Relaxed structures from a DFT study of an adlayer of SiH on Pt(111)

They can include metastable forms and reference structures, such as a clean host or a free molecule. Learned potentials proposed many of the starting structures, and made any amorphous part.

A slab (H19Pt76Si19), relaxed in rev-vdW-DF2 with the first 38 atoms held:
114
Lattice="12.1874 0 0 -6.0937 10.5546 0 0 0 25" pbc="T T F"
Pt 0 0 6
Pt 4.811 0.555 6
Pt 9.622 1.111 6
Pt 2.245 1.667 6
Pt 7.056 2.222 6
Pt -0.321 2.777 6
Pt 4.49 3.333 6
Pt 9.301 3.889 6
Pt 1.924 4.444 6
Pt 6.735 5 6
Pt -0.641 5.555 6
Pt 4.169 6.111 6
Pt -3.207 6.666 6
Pt 1.604 7.222 6
Pt 6.414 7.777 6
Pt -0.962 8.333 6
Pt 3.849 8.888 6
Pt -3.528 9.444 6
Pt 1.283 9.999 6
Pt 3.207 0.37 8.283
Pt 8.018 0.926 8.283
Pt 0.641 1.481 8.283
Pt 5.452 2.037 8.283
Pt 10.263 2.592 8.283
Pt 2.886 3.148 8.283
Pt 7.697 3.703 8.283
Pt 0.321 4.259 8.283
Pt 5.132 4.814 8.283
Pt -2.245 5.37 8.283
Pt 2.566 5.925 8.283
Pt 7.377 6.481 8.283
Pt 0 7.036 8.283
Pt 4.811 7.592 8.283
Pt -2.566 8.147 8.283
Pt 2.245 8.703 8.283
Pt -5.132 9.258 8.283
Pt -0.321 9.814 8.283
Pt 4.49 10.369 8.283
Pt 6.06 3.578 10.521
Pt -1.239 4.029 10.51
Pt 8.334 5.185 10.493
Pt -4.174 7.954 10.522
Pt 6.417 0.726 10.586
Pt 11.213 1.258 10.621
Pt 3.86 1.867 10.558
Pt 8.652 2.415 10.567
Pt 3.488 4.692 10.562
Pt 0.947 5.708 10.639
Pt -1.575 6.853 10.634
Pt 3.242 7.408 10.555
Pt 5.475 9.097 10.566
Pt -1.865 9.663 10.584
Pt 2.876 10.175 10.632
Pt 1.606 0.165 10.659
Pt 1.275 2.97 10.675
Pt 5.769 6.32 10.668
Pt 0.652 8.507 10.692
Pt 6.942 2.336 12.739
Pt -2.283 5.023 12.701
Pt 2.417 1.603 12.796
Pt 4.377 3.554 12.763
Pt 1.871 7.028 12.782
Pt -2.711 8.311 12.752
Pt 7.471 6.181 12.884
Pt 3.988 8.883 12.856
Pt 6.773 8.952 12.902
Pt -0.191 9.874 12.949
Pt 9.402 0.95 12.965
Pt -0.561 2.667 12.951
Pt 4.735 6.332 13.39
Pt 1.608 4.284 13.53
Si 8.971 3.164 13.643
Si -2.412 10.448 13.691
Si 6.349 4.353 13.835
Pt -0.573 7.169 14.06
Si -0.603 4.726 14.303
Si 7.416 0.62 14.397
Pt 0.641 0.602 14.452
Si -2.931 6.555 14.461
Pt 5.079 1.502 14.712
Si 3.592 4.793 14.728
Si 6.604 7.377 14.782
Pt 1.849 8.828 14.835
Si 10.655 1.202 15.009
H 8.828 3.358 15.13
Si 1.432 6.271 15.081
Si 4.185 8.005 15.153
Si 1.551 2.61 15.297
H 6.472 4.339 15.335
Pt -3.632 9.039 15.314
H 7.783 1.305 15.719
H -0.993 4.425 15.713
H -3.195 5.772 15.712
H 2.934 5.867 15.759
Si 6.042 9.498 15.941
H 10.582 2.326 16.001
H 6.681 6.463 15.982
Si 3.754 2.901 16.088
Si -1.588 7.923 16.135
Si 3.372 10.095 16.157
H 0.661 3.166 16.384
H 4.109 7.202 16.43
H 0.967 5.849 16.453
Si 0.333 9.147 16.67
Si 5.205 0.576 16.908
H -1.863 6.907 17.207
H 6.035 9.531 17.444
Si -3.017 10.175 17.368
H 3.937 3.121 17.562
H 3.16 10.083 17.648
H 2.042 0.657 17.711
H 5.773 1.509 17.942
H 0.854 8.608 17.977
H -2.94 9.265 18.564

A slab (H19Pt76Si19), relaxed in rev-vdW-DF2 with the first 38 atoms held:
114
Lattice="12.1874 0 0 -6.0937 10.5546 0 0 0 25" pbc="T T F"
Pt 0 0 6
Pt 4.811 0.555 6
Pt 9.622 1.111 6
Pt 2.245 1.667 6
Pt 7.056 2.222 6
Pt -0.321 2.777 6
Pt 4.49 3.333 6
Pt 9.301 3.889 6
Pt 1.924 4.444 6
Pt 6.735 5 6
Pt -0.641 5.555 6
Pt 4.169 6.111 6
Pt -3.207 6.666 6
Pt 1.604 7.222 6
Pt 6.414 7.777 6
Pt -0.962 8.333 6
Pt 3.849 8.888 6
Pt -3.528 9.444 6
Pt 1.283 9.999 6
Pt 3.207 0.37 8.283
Pt 8.018 0.926 8.283
Pt 0.641 1.481 8.283
Pt 5.452 2.037 8.283
Pt 10.263 2.592 8.283
Pt 2.886 3.148 8.283
Pt 7.697 3.703 8.283
Pt 0.321 4.259 8.283
Pt 5.132 4.814 8.283
Pt -2.245 5.37 8.283
Pt 2.566 5.925 8.283
Pt 7.377 6.481 8.283
Pt 0 7.036 8.283
Pt 4.811 7.592 8.283
Pt -2.566 8.147 8.283
Pt 2.245 8.703 8.283
Pt -5.132 9.258 8.283
Pt -0.321 9.814 8.283
Pt 4.49 10.369 8.283
Pt 6.482 0.794 10.532
Pt 3.829 1.794 10.543
Pt 6.151 3.497 10.54
Pt -1.302 4.063 10.545
Pt 5.503 9.068 10.538
Pt 2.833 10.291 10.486
Pt 1.621 0.178 10.625
Pt 11.193 1.311 10.584
Pt 1.302 2.942 10.61
Pt 3.547 4.589 10.564
Pt 8.361 5.164 10.599
Pt 1.011 5.755 10.557
Pt -1.614 6.858 10.607
Pt 3.249 7.419 10.591
Pt -4.189 7.95 10.588
Pt 0.647 8.548 10.576
Pt -1.927 9.59 10.558
Pt 5.803 6.285 10.662
Pt 8.679 2.447 10.882
Pt 5.09 0.42 12.726
Pt 3.873 9.408 12.652
Pt -0.412 2.714 12.835
Pt 4.615 3.05 12.786
Pt -0.558 5.519 12.771
Pt 0.108 0.058 12.927
Pt 6.91 4.512 12.91
Pt -3.643 6.724 12.923
Pt 1.737 7.653 12.899
Pt 1.969 4.222 13.011
Pt 4.24 5.766 12.954
Pt 7.746 0.281 13.07
Pt -0.868 8.296 13.073
Pt -3.325 9.426 13.067
Pt 2.382 1.517 13.278
Pt 5.989 7.845 13.267
Pt 9.014 2.704 13.585
Si 3.69 7.672 14.169
Si 1.11 5.959 14.305
Si -1.427 4.04 14.445
Si -1.845 6.564 14.39
Si 8.526 4.86 14.532
Si 4.245 1.535 14.749
Pt 6.51 2.294 14.727
Si 5.893 5.656 14.696
Si -4.343 8.137 14.725
Si 1.026 9.032 14.72
Pt 10.209 0.51 14.792
Si 1.024 2.677 14.813
Si 3.415 4.583 14.872
Si -1.362 9.714 14.942
Si 1.694 0.041 15.067
Si 5.76 9.39 15.158
H 0.709 5.983 15.743
H 3.655 7.687 15.666
Si 8.589 1.958 15.827
H -0.934 4.031 15.871
H 2.817 5.579 15.862
H 6.364 6.494 15.863
H -1.661 6.751 15.861
H 0.674 8.078 15.864
H 1.751 3.408 15.955
Si 5.23 3.77 16.01
H 8.173 4.983 15.988
Si -0.183 1.194 16.142
H 3.709 1.855 16.132
H -3.962 7.623 16.082
H -1.935 8.933 16.094
Si 6.424 0.466 16.205
Si 2.538 10.075 16.242
H -3.489 10.532 16.261
H 5.516 8.703 16.481
H 8.913 2.708 17.084
H 5.154 3.755 17.51
H 5.835 0.663 17.58
H -0.177 1.188 17.647
H 2.992 9.506 17.557

A slab (H19Pt76Si19), relaxed in rev-vdW-DF2 with the first 38 atoms held:
114
Lattice="12.1874 0 0 -6.0937 10.5546 0 0 0 25" pbc="T T F"
Pt 0 0 6
Pt 4.811 0.555 6
Pt 9.622 1.111 6
Pt 2.245 1.667 6
Pt 7.056 2.222 6
Pt -0.321 2.777 6
Pt 4.49 3.333 6
Pt 9.301 3.889 6
Pt 1.924 4.444 6
Pt 6.735 5 6
Pt -0.641 5.555 6
Pt 4.169 6.111 6
Pt -3.207 6.666 6
Pt 1.604 7.222 6
Pt 6.414 7.777 6
Pt -0.962 8.333 6
Pt 3.849 8.888 6
Pt -3.528 9.444 6
Pt 1.283 9.999 6
Pt 3.207 0.37 8.283
Pt 8.018 0.926 8.283
Pt 0.641 1.481 8.283
Pt 5.452 2.037 8.283
Pt 10.263 2.592 8.283
Pt 2.886 3.148 8.283
Pt 7.697 3.703 8.283
Pt 0.321 4.259 8.283
Pt 5.132 4.814 8.283
Pt -2.245 5.37 8.283
Pt 2.566 5.925 8.283
Pt 7.377 6.481 8.283
Pt 0 7.036 8.283
Pt 4.811 7.592 8.283
Pt -2.566 8.147 8.283
Pt 2.245 8.703 8.283
Pt -5.132 9.258 8.283
Pt -0.321 9.814 8.283
Pt 4.49 10.369 8.283
Pt 6.433 0.736 10.462
Pt 5.801 6.248 10.507
Pt -1.629 6.87 10.538
Pt -4.167 7.991 10.511
Pt 5.438 9.089 10.543
Pt 1.609 0.217 10.623
Pt 11.246 1.314 10.64
Pt 3.831 1.893 10.573
Pt 8.739 2.416 10.558
Pt 6.048 3.547 10.63
Pt -1.293 4.096 10.578
Pt 3.496 4.603 10.589
Pt 0.968 5.739 10.622
Pt 3.167 7.435 10.575
Pt 0.608 8.465 10.58
Pt -1.945 9.618 10.589
Pt 2.948 10.183 10.583
Pt 1.275 2.975 10.656
Pt 8.314 5.116 10.659
Pt 4.953 0.613 12.741
Pt 7.161 2.194 12.662
Pt 4.212 6.116 12.693
Pt 6.346 7.698 12.701
Pt 1.288 9.992 12.722
Pt -3.292 6.712 12.78
Pt -0.466 2.952 12.949
Pt -0.731 5.7 12.862
Pt 6.052 10.41 12.933
Pt 2.573 1.809 13.031
Pt 2.045 4.465 13.109
Pt -3.508 9.505 13.088
Pt 9.625 1.136 13.155
Pt 1.554 7.236 13.235
Pt -1.022 8.398 13.203
Pt 3.761 8.875 13.182
Pt 4.959 3.506 13.4
Pt 9.027 4.023 13.374
Pt 6.702 5.441 14.46
Si 1.552 0.396 14.647
Si -4.457 7.744 14.613
Si -0.702 1.327 14.67
Si 1.224 2.862 14.698
Si -1.176 4.217 14.845
Si 3.777 4.997 14.769
Si 0.823 5.565 14.812
Si -1.788 6.711 14.814
Si 5.467 8.777 14.835
Si 4.307 1.701 14.853
Si 8.22 2.308 14.9
Si 0.597 8.931 14.888
Si -1.702 9.897 14.918
Si 2.441 10.411 14.865
Si 3.321 7.365 14.955
Si 6.176 3.27 15.488
Si 8.764 5.207 15.499
Si 6.377 0.702 15.888
Si 5.434 6.677 15.953
H -0.973 7.07 16.034
H -3.935 7.996 16
H 5.313 9.693 16.021
H 1.817 0.035 16.082
H 10.963 1.242 16.065
H 3.555 2.094 16.101
H 1.528 3.133 16.144
H 3.486 4.388 16.116
H 3.201 10.232 16.147
H 9.04 2.374 16.164
H -1.32 3.503 16.168
H 1.289 5.906 16.202
H 0.592 8.197 16.198
H -2.236 9.283 16.186
H 2.735 7.848 16.253
H 5.677 3.54 16.884
H 8.736 4.673 16.907
H 6.456 0.639 17.396
H 5.486 6.593 17.456

A slab (H19Pt76Si19), relaxed in rev-vdW-DF2 with the first 38 atoms held:
114
Lattice="12.1874 0 0 -6.0937 10.5546 0 0 0 25" pbc="T T F"
Pt 0 0 6
Pt 4.811 0.555 6
Pt 9.622 1.111 6
Pt 2.245 1.667 6
Pt 7.056 2.222 6
Pt -0.321 2.777 6
Pt 4.49 3.333 6
Pt 9.301 3.889 6
Pt 1.924 4.444 6
Pt 6.735 5 6
Pt -0.641 5.555 6
Pt 4.169 6.111 6
Pt -3.207 6.666 6
Pt 1.604 7.222 6
Pt 6.414 7.777 6
Pt -0.962 8.333 6
Pt 3.849 8.888 6
Pt -3.528 9.444 6
Pt 1.283 9.999 6
Pt 3.207 0.37 8.283
Pt 8.018 0.926 8.283
Pt 0.641 1.481 8.283
Pt 5.452 2.037 8.283
Pt 10.263 2.592 8.283
Pt 2.886 3.148 8.283
Pt 7.697 3.703 8.283
Pt 0.321 4.259 8.283
Pt 5.132 4.814 8.283
Pt -2.245 5.37 8.283
Pt 2.566 5.925 8.283
Pt 7.377 6.481 8.283
Pt 0 7.036 8.283
Pt 4.811 7.592 8.283
Pt -2.566 8.147 8.283
Pt 2.245 8.703 8.283
Pt -5.132 9.258 8.283
Pt -0.321 9.814 8.283
Pt 4.49 10.369 8.283
Pt 1.561 0.17 10.542
Pt 11.147 1.285 10.477
Pt 1.352 2.952 10.486
Pt 6.199 3.535 10.542
Pt 3.532 4.663 10.538
Pt -1.93 9.669 10.495
Pt 6.452 0.745 10.65
Pt 3.901 1.855 10.582
Pt 8.677 2.384 10.614
Pt -1.273 4.148 10.563
Pt 0.932 5.741 10.595
Pt 3.185 7.36 10.621
Pt 0.642 8.516 10.64
Pt 5.414 9.004 10.576
Pt 2.879 10.17 10.632
Pt 8.372 5.209 10.699
Pt 5.795 6.276 10.695
Pt -1.615 6.854 10.701
Pt -4.187 7.925 10.651
Si -3.545 9.485 12.395
Pt -0.234 2.688 12.567
Pt 4.581 3.482 12.682
Pt 11.838 0.034 12.774
Pt -1.265 8.646 12.822
Pt 9.55 3.692 12.884
Pt 1.955 4.176 12.905
Pt 3.91 8.739 12.922
Pt 2.239 1.315 12.964
Pt 1.441 6.933 12.963
Pt 1.499 10.165 13.034
Pt 4.909 0.859 13.14
Pt 7.205 2.444 13.077
Pt 4.267 6.104 13.138
Pt 6.956 5.237 13.161
Pt 6.774 8.066 13.179
Pt -2.764 6.5 13.38
Si -0.469 6.99 14.317
Pt -0.375 4.666 14.445
Si 2.242 8.478 14.47
Si -0.281 9.831 14.54
Si 8.475 1.127 14.58
Si 0.753 0.732 14.666
Si 5.505 2.553 14.826
Si 8.137 3.995 14.817
Si 2.609 5.372 14.761
Pt 10.677 1.785 14.873
Si 5.273 4.965 14.921
Si 5.192 8.614 14.903
Si -4.045 7.638 14.996
Si 3.376 1.369 15.059
Si -2.366 5.397 15.476
H -4.832 10.164 15.507
H -3.278 8.758 15.627
Pt 1.384 2.82 15.676
H -0.391 7.511 15.737
H 7.846 0.904 15.935
H 4.965 7.498 15.893
H 2.262 6.139 16.002
H 2.296 8.497 15.965
H -0.311 9.877 16.034
H 3.505 0.299 16.096
H 6.084 1.927 16.064
H 7.561 3.405 16.081
Si 3.614 3.537 16.163
H 5.69 5.626 16.208
H 7.539 6.894 16.153
Si 4.941 10.49 16.421
Si -0.187 4.323 16.736
H -2.288 6.251 16.721
Si 10.476 2.641 17.122
Si 0.341 1.478 17.442
H 3.776 10.263 17.356
H 4.092 3.518 17.589
H 0.23 5.301 17.797
H 9.245 2.502 17.965
H 1.123 1.273 18.712

A slab (H19Pt76Si19), relaxed in rev-vdW-DF2 with the first 38 atoms held:
114
Lattice="12.1874 0 0 -6.0937 10.5546 0 0 0 25" pbc="T T F"
Pt 0 0 6
Pt 4.811 0.555 6
Pt 9.622 1.111 6
Pt 2.245 1.667 6
Pt 7.056 2.222 6
Pt -0.321 2.777 6
Pt 4.49 3.333 6
Pt 9.301 3.889 6
Pt 1.924 4.444 6
Pt 6.735 5 6
Pt -0.641 5.555 6
Pt 4.169 6.111 6
Pt -3.207 6.666 6
Pt 1.604 7.222 6
Pt 6.414 7.777 6
Pt -0.962 8.333 6
Pt 3.849 8.888 6
Pt -3.528 9.444 6
Pt 1.283 9.999 6
Pt 3.207 0.37 8.283
Pt 8.018 0.926 8.283
Pt 0.641 1.481 8.283
Pt 5.452 2.037 8.283
Pt 10.263 2.592 8.283
Pt 2.886 3.148 8.283
Pt 7.697 3.703 8.283
Pt 0.321 4.259 8.283
Pt 5.132 4.814 8.283
Pt -2.245 5.37 8.283
Pt 2.566 5.925 8.283
Pt 7.377 6.481 8.283
Pt 0 7.036 8.283
Pt 4.811 7.592 8.283
Pt -2.566 8.147 8.283
Pt 2.245 8.703 8.283
Pt -5.132 9.258 8.283
Pt -0.321 9.814 8.283
Pt 4.49 10.369 8.283
Pt 6.462 0.738 10.529
Pt 3.811 1.829 10.535
Pt 6.106 3.564 10.547
Pt 3.498 4.622 10.543
Pt 0.945 5.679 10.468
Pt 5.848 6.319 10.542
Pt 3.271 7.44 10.523
Pt 5.435 9.096 10.549
Pt -1.91 9.578 10.536
Pt 1.571 0.213 10.57
Pt 11.193 1.336 10.594
Pt 8.674 2.418 10.576
Pt -1.265 4.067 10.594
Pt 8.396 5.232 10.615
Pt -4.072 7.987 10.649
Pt 2.856 10.148 10.609
Pt 1.27 2.933 10.694
Pt 0.644 8.513 10.717
Pt -1.561 6.866 10.879
Pt 1.835 6.867 12.616
Pt 4.924 0.424 12.683
Pt 4.358 3.37 12.764
Pt 4.276 6.113 12.774
Pt 6.484 7.944 12.812
Pt 5.674 10.532 12.833
Pt 9.338 0.885 12.939
Pt 7.015 2.434 12.868
Pt 9.502 4.097 12.901
Pt -0.112 4.934 12.906
Pt 6.849 5.206 13.06
Pt -3.801 10.123 13.079
Pt 1.654 2.94 13.364
Pt -3.148 7.236 13.39
Pt -0.507 7.61 13.491
Pt 1.556 9.396 13.477
Si 3.462 1.631 14.035
Si -1.898 9.334 14.168
Si 6.56 0.685 14.302
Pt 4.211 8.512 14.3
Si 0.893 0.932 14.462
Si 8.833 2.515 14.489
Pt -0.911 2.612 14.556
Si 5.766 3.739 14.633
Si 8.57 5.331 14.636
Pt 2.329 5.303 14.745
Si 5.651 6.556 14.746
Si -4.597 8.649 14.885
Si -1.552 6.598 15.299
Si 2.998 10.296 15.264
H 3.704 1.506 15.515
Si 0.748 8.172 15.46
Si 1.107 3.495 15.619
H -1.844 9.617 15.634
H 1.494 0.819 15.836
H 6.323 0.88 15.772
H 6.513 3.197 15.831
H 6.726 7.016 15.783
Si 2.918 7.354 15.809
H 8.347 2.614 15.905
Si -1.204 4.405 16.041
Si 4.316 4.988 15.965
Si 5.621 9.437 15.976
H 8.133 5.148 16.063
H -3.697 8.548 16.098
Si 10.791 1.028 16.248
Si 0.692 5.851 16.404
H -1.978 7.358 16.522
H 0.071 9.031 16.487
H 2.208 9.899 16.508
H 1.522 2.802 16.881
H 3.286 7.299 17.267
H 5.463 8.747 17.314
H -1.875 4.151 17.361
H 4.359 4.814 17.46
H 10.685 1.533 17.663
H 1.121 5.839 17.848

A slab (H19Pt76Si19), relaxed in rev-vdW-DF2 with the first 38 atoms held:
114
Lattice="12.1874 0 0 -6.0937 10.5546 0 0 0 25" pbc="T T F"
Pt 0 0 6
Pt 4.811 0.555 6
Pt 9.622 1.111 6
Pt 2.245 1.667 6
Pt 7.056 2.222 6
Pt -0.321 2.777 6
Pt 4.49 3.333 6
Pt 9.301 3.889 6
Pt 1.924 4.444 6
Pt 6.735 5 6
Pt -0.641 5.555 6
Pt 4.169 6.111 6
Pt -3.207 6.666 6
Pt 1.604 7.222 6
Pt 6.414 7.777 6
Pt -0.962 8.333 6
Pt 3.849 8.888 6
Pt -3.528 9.444 6
Pt 1.283 9.999 6
Pt 3.207 0.37 8.283
Pt 8.018 0.926 8.283
Pt 0.641 1.481 8.283
Pt 5.452 2.037 8.283
Pt 10.263 2.592 8.283
Pt 2.886 3.148 8.283
Pt 7.697 3.703 8.283
Pt 0.321 4.259 8.283
Pt 5.132 4.814 8.283
Pt -2.245 5.37 8.283
Pt 2.566 5.925 8.283
Pt 7.377 6.481 8.283
Pt 0 7.036 8.283
Pt 4.811 7.592 8.283
Pt -2.566 8.147 8.283
Pt 2.245 8.703 8.283
Pt -5.132 9.258 8.283
Pt -0.321 9.814 8.283
Pt 4.49 10.369 8.283
Pt 11.215 1.324 10.498
Pt 8.582 2.425 10.54
Pt 1.353 3.005 10.536
Pt 0.916 5.838 10.518
Pt 5.71 6.351 10.504
Pt 5.53 9.078 10.512
Pt -1.316 4.083 10.61
Pt 8.295 5.167 10.646
Pt -1.616 6.799 10.576
Pt 3.191 7.45 10.62
Pt -4.124 7.896 10.588
Pt 0.631 8.549 10.601
Pt -1.891 9.579 10.595
Pt 2.833 10.214 10.588
Pt 1.667 0.189 10.683
Pt 6.38 0.745 10.689
Pt 3.877 1.826 10.676
Pt 6.038 3.493 10.714
Pt 3.527 4.652 10.67
Si 11.999 0.207 12.464
Pt 6.492 5.317 12.724
Pt -0.084 2.575 12.793
Pt 1.556 4.811 12.824
Pt -2.308 7.86 12.849
Pt 4.19 9.048 12.806
Pt 9.651 1.182 12.886
Pt -4.9 9.008 12.913
Pt 3.412 0.008 13.049
Pt 8.523 3.692 13.003
Pt 2.981 2.642 13.073
Pt -1.244 5.268 13.114
Pt 3.984 6.161 13.068
Pt 1.614 7.591 13.088
Pt -0.036 9.708 13.07
Pt 5.651 1.946 13.221
Si 2.206 9.935 13.742
Si 7.739 1.827 14.155
Si -1.748 3.209 14.237
Si 3.578 4.368 14.527
Si 0.495 6.068 14.501
Pt 7.923 6.784 14.456
Si 1.264 2.57 14.67
Si 3.437 7.807 14.749
Si 5.61 6.39 14.783
Pt 1.394 0.292 14.981
Si 4.922 0.444 14.973
Si -1.917 6.534 15.046
Si -0.226 8.367 15.018
Si 5.626 3.393 15.137
Si 7.712 4.522 15.094
Pt 5.644 8.779 15.181
H 2.278 9.848 15.262
Pt -2.592 8.844 15.44
H 7.887 1.732 15.647
H -1.723 3.056 15.724
H 2.929 4.778 15.821
H 0.956 3.416 15.863
H 0.897 5.612 15.873
H 6.021 0.334 16.006
H 5.275 5.796 16.128
H 2.787 7.439 16.05
H 0.661 8.651 16.193
Si 3.178 1.151 16.348
H -1.764 5.794 16.348
H 8.487 4.229 16.352
H 5.501 2.731 16.493
Si 7.529 8.035 16.46
H 2.955 2.495 17
H 3.534 10.229 17.228
Si 0.647 0.311 17.281
Si 4.845 9.501 17.276
H 7.313 7.122 17.635
Si -3.328 9.797 17.634
H 0.62 1.685 17.905
H 4.804 8.507 18.396
H -2.77 9.429 18.976

A slab (H19Pt76Si19), relaxed in rev-vdW-DF2 with the first 38 atoms held:
114
Lattice="12.1874 0 0 -6.0937 10.5546 0 0 0 25" pbc="T T F"
Pt 0 0 6
Pt 4.811 0.555 6
Pt 9.622 1.111 6
Pt 2.245 1.667 6
Pt 7.056 2.222 6
Pt -0.321 2.777 6
Pt 4.49 3.333 6
Pt 9.301 3.889 6
Pt 1.924 4.444 6
Pt 6.735 5 6
Pt -0.641 5.555 6
Pt 4.169 6.111 6
Pt -3.207 6.666 6
Pt 1.604 7.222 6
Pt 6.414 7.777 6
Pt -0.962 8.333 6
Pt 3.849 8.888 6
Pt -3.528 9.444 6
Pt 1.283 9.999 6
Pt 3.207 0.37 8.283
Pt 8.018 0.926 8.283
Pt 0.641 1.481 8.283
Pt 5.452 2.037 8.283
Pt 10.263 2.592 8.283
Pt 2.886 3.148 8.283
Pt 7.697 3.703 8.283
Pt 0.321 4.259 8.283
Pt 5.132 4.814 8.283
Pt -2.245 5.37 8.283
Pt 2.566 5.925 8.283
Pt 7.377 6.481 8.283
Pt 0 7.036 8.283
Pt 4.811 7.592 8.283
Pt -2.566 8.147 8.283
Pt 2.245 8.703 8.283
Pt -5.132 9.258 8.283
Pt -0.321 9.814 8.283
Pt 4.49 10.369 8.283
Pt 1.599 0.251 10.532
Pt -1.335 4.098 10.546
Pt -4.126 7.946 10.508
Pt 0.624 8.448 10.484
Pt 5.422 9.121 10.523
Pt 6.387 0.783 10.625
Pt 11.19 1.292 10.567
Pt 1.315 2.959 10.556
Pt 6.156 3.516 10.559
Pt 3.511 4.681 10.557
Pt 0.951 5.719 10.583
Pt 5.773 6.268 10.586
Pt -1.608 6.833 10.629
Pt 3.25 7.418 10.626
Pt -1.902 9.647 10.572
Pt 2.917 10.205 10.578
Pt 3.838 1.834 10.691
Pt 8.646 2.383 10.664
Pt 8.336 5.171 10.661
Pt 1.286 9.786 12.632
Pt -0.426 2.796 12.698
Pt 4.589 3.533 12.694
Pt 6.418 7.913 12.668
Pt -3.584 9.564 12.721
Pt 0.121 0.181 12.933
Pt 1.946 4.216 12.925
Pt 1.775 7.103 12.907
Pt -0.507 5.559 13.015
Pt -1.099 8.364 12.977
Pt 9.024 3.619 13.075
Pt 6.746 5.18 13.119
Pt -3.186 6.642 13.078
Pt 3.898 8.918 13.223
Pt 4.261 6.196 13.316
Pt 9.634 1.03 13.383
Pt 3.941 1.099 13.415
Pt 6.734 1.736 13.371
Si -0.492 10.237 14.154
Pt 1.698 1.963 14.634
Si -2.166 5.125 14.565
Si 0.154 7.287 14.641
Si 7.276 3.574 14.718
Si 0.221 3.899 14.706
Si -5.121 9.296 14.678
Si 2.653 5.379 14.833
Si -2.704 8.379 14.821
Si 7.415 6.875 14.861
Si 5.138 7.77 14.935
Si 2.089 8.695 14.874
Si 8.042 0.465 15.009
Si 10.295 2.625 15.05
Si 5.117 4.75 15.005
Si 5.056 2.403 15.123
Si 4.86 10.389 15.057
Si 3.037 0.124 15.492
H -0.312 10.13 15.652
H 2.149 6.242 15.948
Si 3.045 3.357 15.987
H 0.421 4.567 16.041
H -2.327 5.441 16.02
H -0.225 6.776 16
Si -0.042 1.573 16.108
H 7.731 3.711 16.134
H -2.189 7.676 16.06
H 2.745 8.125 16.107
H -4.58 9.964 16.052
H 7.731 6.238 16.189
H 3.923 10.084 16.224
H 7.895 1.128 16.35
H 9.394 2.736 16.252
H 5.438 5.382 16.334
H 4.658 7.589 16.345
H 5.563 1.718 16.366
H 3.538 0.444 16.881
H 2.918 3.397 17.49
H 0.077 1.723 17.602
